Relaxed structures from a DFT study of PF adsorbed on Si-terminated NiSi2(111)

They can include metastable forms and reference structures, such as a clean host or a free molecule. Learned potentials proposed many of the starting structures, and made any amorphous part.

A slab (FNi36PSi72), relaxed in rev-vdW-DF2 with the first 54 atoms held:
110
Lattice="11.5344 0 0 -5.7672 9.9891 0 0 0 27.5" pbc="T T F"
Si 0 2.22 6
Si 3.845 2.22 6
Si 7.69 2.22 6
Si -1.922 5.55 6
Si 1.922 5.55 6
Si 5.767 5.55 6
Si -3.845 8.879 6
Si 0 8.879 6
Si 3.845 8.879 6
Ni 1.922 1.11 6.785
Ni 5.767 1.11 6.785
Ni 9.612 1.11 6.785
Ni 0 4.44 6.785
Ni 3.845 4.44 6.785
Ni 7.69 4.44 6.785
Ni -1.922 7.769 6.785
Ni 1.922 7.769 6.785
Ni 5.767 7.769 6.785
Si 0 0 7.57
Si 3.845 0 7.57
Si 7.69 0 7.57
Si -1.922 3.33 7.57
Si 1.922 3.33 7.57
Si 5.767 3.33 7.57
Si -3.845 6.659 7.57
Si 0 6.659 7.57
Si 3.845 6.659 7.57
Si 1.922 1.11 9.139
Si 5.767 1.11 9.139
Si 9.612 1.11 9.139
Si 0 4.44 9.139
Si 3.845 4.44 9.139
Si 7.69 4.44 9.139
Si -1.922 7.769 9.139
Si 1.922 7.769 9.139
Si 5.767 7.769 9.139
Ni 0 0 9.924
Ni 3.845 0 9.924
Ni 7.69 0 9.924
Ni -1.922 3.33 9.924
Ni 1.922 3.33 9.924
Ni 5.767 3.33 9.924
Ni -3.845 6.659 9.924
Ni 0 6.659 9.924
Ni 3.845 6.659 9.924
Si 0 2.22 10.709
Si 3.845 2.22 10.709
Si 7.69 2.22 10.709
Si -1.922 5.55 10.709
Si 1.922 5.55 10.709
Si 5.767 5.55 10.709
Si -3.845 8.879 10.709
Si 0 8.879 10.709
Si 3.845 8.879 10.709
Si -1.895 3.31 12.275
Si 1.952 3.31 12.275
Si 5.803 3.317 12.276
Si -3.812 6.641 12.263
Si 0.035 6.641 12.27
Si 3.883 6.641 12.277
Si -5.739 9.967 12.275
Si -1.888 9.973 12.271
Si 1.954 9.97 12.275
Ni -1.892 5.535 13.047
Ni -3.807 8.853 13.047
Ni 0.03 2.197 13.067
Ni 3.88 2.206 13.058
Ni 7.723 2.198 13.069
Ni 1.96 5.526 13.058
Ni 5.814 5.536 13.084
Ni 0.032 8.857 13.06
Ni 3.879 8.859 13.069
Si 1.962 1.082 13.838
Si 0.033 4.424 13.839
Si 5.801 1.089 13.852
Si 9.643 1.085 13.864
Si 3.885 4.421 13.861
Si 7.735 4.414 13.88
Si -1.889 7.744 13.852
Si 1.959 7.743 13.85
Si 5.805 7.757 13.877
Si 0.061 2.192 15.432
Si 3.882 2.192 15.443
Si 1.971 5.5 15.442
Si -1.874 5.554 15.417
Si -3.761 8.823 15.42
Si 0.06 8.851 15.433
Si 7.748 2.196 15.457
Si 5.827 5.522 15.471
Si 3.909 8.845 15.456
Ni 1.964 1.058 16.131
Ni 0.032 4.404 16.132
Ni 1.981 7.723 16.149
Ni 5.812 1.088 16.153
Ni 9.663 1.075 16.176
Ni 3.896 4.405 16.163
Ni 7.756 4.414 16.195
Ni -1.844 7.749 16.165
Ni 5.834 7.743 16.193
Si 1.958 3.287 16.934
Si 5.817 3.304 16.9
Si -3.77 6.639 16.92
Si 0.055 6.607 16.881
Si 3.901 6.622 16.901
Si 1.922 9.926 16.887
Si -1.885 9.969 16.882
Si -1.869 3.324 16.978
Si -5.691 9.945 16.974
P 10.485 1.55 18.332
F 9.422 0.929 19.399

A slab (FNi36PSi72), relaxed in rev-vdW-DF2 with the first 54 atoms held:
110
Lattice="11.5344 0 0 -5.7672 9.9891 0 0 0 27.5" pbc="T T F"
Si 0 2.22 6
Si 3.845 2.22 6
Si 7.69 2.22 6
Si -1.922 5.55 6
Si 1.922 5.55 6
Si 5.767 5.55 6
Si -3.845 8.879 6
Si 0 8.879 6
Si 3.845 8.879 6
Ni 1.922 1.11 6.785
Ni 5.767 1.11 6.785
Ni 9.612 1.11 6.785
Ni 0 4.44 6.785
Ni 3.845 4.44 6.785
Ni 7.69 4.44 6.785
Ni -1.922 7.769 6.785
Ni 1.922 7.769 6.785
Ni 5.767 7.769 6.785
Si 0 0 7.57
Si 3.845 0 7.57
Si 7.69 0 7.57
Si -1.922 3.33 7.57
Si 1.922 3.33 7.57
Si 5.767 3.33 7.57
Si -3.845 6.659 7.57
Si 0 6.659 7.57
Si 3.845 6.659 7.57
Si 1.922 1.11 9.139
Si 5.767 1.11 9.139
Si 9.612 1.11 9.139
Si 0 4.44 9.139
Si 3.845 4.44 9.139
Si 7.69 4.44 9.139
Si -1.922 7.769 9.139
Si 1.922 7.769 9.139
Si 5.767 7.769 9.139
Ni 0 0 9.924
Ni 3.845 0 9.924
Ni 7.69 0 9.924
Ni -1.922 3.33 9.924
Ni 1.922 3.33 9.924
Ni 5.767 3.33 9.924
Ni -3.845 6.659 9.924
Ni 0 6.659 9.924
Ni 3.845 6.659 9.924
Si 0 2.22 10.709
Si 3.845 2.22 10.709
Si 7.69 2.22 10.709
Si -1.922 5.55 10.709
Si 1.922 5.55 10.709
Si 5.767 5.55 10.709
Si -3.845 8.879 10.709
Si 0 8.879 10.709
Si 3.845 8.879 10.709
Si 0.03 0 12.274
Si -1.89 3.313 12.282
Si 1.952 3.312 12.28
Si 5.796 3.288 12.276
Si -3.799 6.633 12.277
Si 0.031 6.639 12.282
Si 3.859 6.633 12.274
Si -1.872 9.985 12.276
Si 1.931 9.984 12.273
Ni 5.797 5.486 13.024
Ni -3.775 8.884 13.024
Ni 3.835 8.884 13.021
Ni 0.033 2.206 13.063
Ni 3.871 2.204 13.095
Ni 7.727 2.204 13.093
Ni -1.884 5.527 13.062
Ni 1.95 5.527 13.063
Ni 0.032 8.854 13.093
Si 5.796 7.752 13.584
Si 1.95 1.089 13.897
Si 5.799 1.091 13.888
Si 9.653 1.09 13.894
Si 0.034 4.419 13.883
Si 3.876 4.425 13.897
Si 7.727 4.427 13.892
Si -1.894 7.743 13.892
Si 1.959 7.743 13.894
Si 5.817 5.5 15.422
Si -3.778 8.859 15.422
Si 3.882 8.857 15.421
Si 0.051 2.195 15.465
Si 3.885 2.196 15.489
Si 7.746 2.194 15.487
Si -1.869 5.518 15.466
Si 1.969 5.516 15.465
Si 0.05 8.842 15.487
Ni 5.819 7.739 15.743
Ni 1.957 1.065 16.218
Ni 5.818 1.08 16.192
Ni 9.679 1.066 16.214
Ni 0.05 4.41 16.179
Ni 3.9 4.43 16.218
Ni 7.736 4.43 16.213
Ni -1.892 7.733 16.214
Ni 1.993 7.732 16.214
Si -1.873 3.302 16.922
Si 1.968 3.303 16.927
Si 5.817 3.316 16.929
Si 0.048 6.629 16.922
Si -1.886 9.952 16.929
Si 1.985 9.952 16.928
Si 4.053 6.722 16.999
Si 7.578 6.723 17.001
Si 5.816 9.775 17
P 5.808 7.742 18.33
F 5.803 7.74 19.984

A slab (FNi36PSi72), relaxed in rev-vdW-DF2 with the first 54 atoms held:
110
Lattice="11.5344 0 0 -5.7672 9.9891 0 0 0 27.5" pbc="T T F"
Si 0 2.22 6
Si 3.845 2.22 6
Si 7.69 2.22 6
Si -1.922 5.55 6
Si 1.922 5.55 6
Si 5.767 5.55 6
Si -3.845 8.879 6
Si 0 8.879 6
Si 3.845 8.879 6
Ni 1.922 1.11 6.785
Ni 5.767 1.11 6.785
Ni 9.612 1.11 6.785
Ni 0 4.44 6.785
Ni 3.845 4.44 6.785
Ni 7.69 4.44 6.785
Ni -1.922 7.769 6.785
Ni 1.922 7.769 6.785
Ni 5.767 7.769 6.785
Si 0 0 7.57
Si 3.845 0 7.57
Si 7.69 0 7.57
Si -1.922 3.33 7.57
Si 1.922 3.33 7.57
Si 5.767 3.33 7.57
Si -3.845 6.659 7.57
Si 0 6.659 7.57
Si 3.845 6.659 7.57
Si 1.922 1.11 9.139
Si 5.767 1.11 9.139
Si 9.612 1.11 9.139
Si 0 4.44 9.139
Si 3.845 4.44 9.139
Si 7.69 4.44 9.139
Si -1.922 7.769 9.139
Si 1.922 7.769 9.139
Si 5.767 7.769 9.139
Ni 0 0 9.924
Ni 3.845 0 9.924
Ni 7.69 0 9.924
Ni -1.922 3.33 9.924
Ni 1.922 3.33 9.924
Ni 5.767 3.33 9.924
Ni -3.845 6.659 9.924
Ni 0 6.659 9.924
Ni 3.845 6.659 9.924
Si 0 2.22 10.709
Si 3.845 2.22 10.709
Si 7.69 2.22 10.709
Si -1.922 5.55 10.709
Si 1.922 5.55 10.709
Si 5.767 5.55 10.709
Si -3.845 8.879 10.709
Si 0 8.879 10.709
Si 3.845 8.879 10.709
Si -1.868 3.315 12.274
Si 1.936 3.314 12.273
Si 5.801 3.318 12.277
Si -3.813 6.638 12.281
Si 0.033 6.638 12.265
Si 3.88 6.637 12.282
Si -5.734 9.963 12.28
Si -1.905 9.972 12.272
Si 1.972 9.972 12.273
Ni 3.848 2.216 13.036
Ni 7.758 2.215 13.037
Ni 0.035 8.85 13.03
Ni 0.037 2.181 13.104
Ni -1.876 5.535 13.066
Ni 1.947 5.534 13.064
Ni 5.803 5.526 13.07
Ni -3.811 8.855 13.065
Ni 3.883 8.854 13.063
Si 5.802 1.106 13.689
Si 1.972 1.076 13.909
Si 9.641 1.077 13.907
Si 0.037 4.412 13.878
Si 3.872 4.427 13.866
Si 7.739 4.425 13.867
Si 5.806 7.746 13.879
Si -1.877 7.753 13.865
Si 1.954 7.754 13.86
Si 3.875 2.21 15.44
Si 7.779 2.21 15.441
Si 0.058 8.878 15.4
Si 0.059 2.153 15.5
Si -1.848 5.534 15.454
Si 1.964 5.532 15.452
Si 5.827 5.498 15.469
Si -3.792 8.835 15.463
Si 3.91 8.836 15.463
Ni 5.826 1.167 15.883
Ni 2.009 1.045 16.235
Ni 9.644 1.046 16.236
Ni 0.059 4.388 16.184
Ni 3.879 4.43 16.173
Ni 7.775 4.429 16.174
Ni 5.827 7.718 16.178
Ni -1.843 7.761 16.17
Ni 1.962 7.759 16.165
Si -1.879 3.285 16.91
Si 1.993 3.284 16.909
Si 5.824 3.254 16.939
Si -3.765 6.642 16.904
Si 0.057 6.637 16.906
Si 3.879 6.642 16.898
Si -5.71 9.939 16.937
Si -1.688 9.987 16.998
Si 1.801 9.987 16.999
P 5.821 0.493 18.571
F 0.059 9.168 19.587
